Relaxed structures: MoVS2Se2

In MoVS2Se2, one Mo atom in 4 was replaced by Al, Sb or Bi. All runs used one cell of 24 atoms, in which the atoms and the lattice relaxed.

MoVS2Se2 (P-6m2), spin-polarized, relaxed in rVV10 (our DFT code):
{"group": "P-6m2", "cell": {"a": 3.29, "c": 12.504}, "sites": [["Mo", "1f", "2/3", "1/3", 0.5], ["S", "2i", "2/3", "1/3", 0.1177], ["Se", "2g", 0, 0, 0.3634], ["V", "1a", 0, 0, 0]]}

Al substituting for Mo in MoVS2Se2 (P-6m2), 1 in 4, spin-polarized, relaxed in rVV10 (our DFT code):
{"group": "P-6m2", "cell": {"a": 6.628, "c": 12.486}, "sites": [["Al", "1f", "2/3", "1/3", 0.5], ["Mo", "3k", 0.1675, 0.3351, 0.5], ["S", "2i", "2/3", "1/3", 0.1173], ["S", "6n", 0.1667, 0.3334, 0.1175], ["Se", "2h", "1/3", "2/3", 0.3629], ["Se", "6n", 0.3334, 0.1667, 0.3636], ["V", "1c", "1/3", "2/3", 0], ["V", "3j", 0.3333, 0.1666, 0]]}

Al substituting for Mo in MoVS2Se2 (P-6m2), 1 in 4, spin-polarized, relaxed in r2SCAN+D3(BJ) (VASP) (doubtful):
{"group": "P-6m2", "cell": {"a": 6.552, "c": 12.42}, "sites": [["Al", "1f", "2/3", "1/3", 0.5], ["Mo", "3k", 0.1673, 0.3346, 0.5], ["S", "2i", "2/3", "1/3", 0.1168], ["S", "6n", 0.1666, 0.3333, 0.117], ["Se", "2h", "1/3", "2/3", 0.3652], ["Se", "6n", 0.3341, 0.167, 0.3662], ["V", "1c", "1/3", "2/3", 0], ["V", "3j", 0.3334, 0.1667, 0]]}

Sb substituting for Mo in MoVS2Se2 (P-6m2), 1 in 4, spin-polarized, relaxed in rVV10 (our DFT code):
{"group": "P-6m2", "cell": {"a": 6.742, "c": 12.372}, "sites": [["Mo", "3k", 0.1625, 0.325, 0.5], ["S", "2i", "2/3", "1/3", 0.1173], ["S", "6n", 0.167, 0.334, 0.1173], ["Sb", "1f", "2/3", "1/3", 0.5], ["Se", "2h", "1/3", "2/3", 0.3672], ["Se", "6n", 0.3117, 0.1559, 0.3571], ["V", "1c", "1/3", "2/3", 0], ["V", "3j", 0.3329, 0.1664, 0]]}

Sb substituting for Mo in MoVS2Se2 (P-6m2), 1 in 4, spin-polarized, relaxed in r2SCAN+D3(BJ) (VASP) (doubtful):
{"group": "P-6m2", "cell": {"a": 6.674, "c": 12.304}, "sites": [["Mo", "3k", 0.1627, 0.3255, 0.5], ["S", "2i", "2/3", "1/3", 0.1168], ["S", "6n", 0.1668, 0.3335, 0.1168], ["Sb", "1f", "2/3", "1/3", 0.5], ["Se", "2h", "1/3", "2/3", 0.3693], ["Se", "6n", 0.3145, 0.1573, 0.3607], ["V", "1c", "1/3", "2/3", 0], ["V", "3j", 0.3334, 0.1667, 0]]}

Bi substituting for Mo in MoVS2Se2 (P-6m2), 1 in 4, spin-polarized, relaxed in rVV10 (our DFT code):
{"group": "P-6m2", "cell": {"a": 6.733, "c": 12.472}, "sites": [["Bi", "1f", "2/3", "1/3", 0.5], ["Mo", "3k", 0.1613, 0.3225, 0.5], ["S", "2i", "2/3", "1/3", 0.1168], ["S", "6n", 0.1671, 0.3343, 0.1162], ["Se", "2h", "1/3", "2/3", 0.3692], ["Se", "6n", 0.2993, 0.1496, 0.3525], ["V", "1c", "1/3", "2/3", 0], ["V", "3j", 0.334, 0.167, 0]]}

Bi substituting for Mo in MoVS2Se2 (P-6m2), 1 in 4, spin-polarized, relaxed in r2SCAN+D3(BJ) (VASP) (doubtful):
{"group": "P-6m2", "cell": {"a": 6.713, "c": 12.294}, "sites": [["Bi", "1f", "2/3", "1/3", 0.5], ["Mo", "3k", 0.1612, 0.3224, 0.5], ["S", "2i", "2/3", "1/3", 0.1166], ["S", "6n", 0.1669, 0.3338, 0.1164], ["Se", "2h", "1/3", "2/3", 0.3704], ["Se", "6n", 0.3043, 0.1522, 0.3573], ["V", "1c", "1/3", "2/3", 0], ["V", "3j", 0.3335, 0.1668, 0]]}
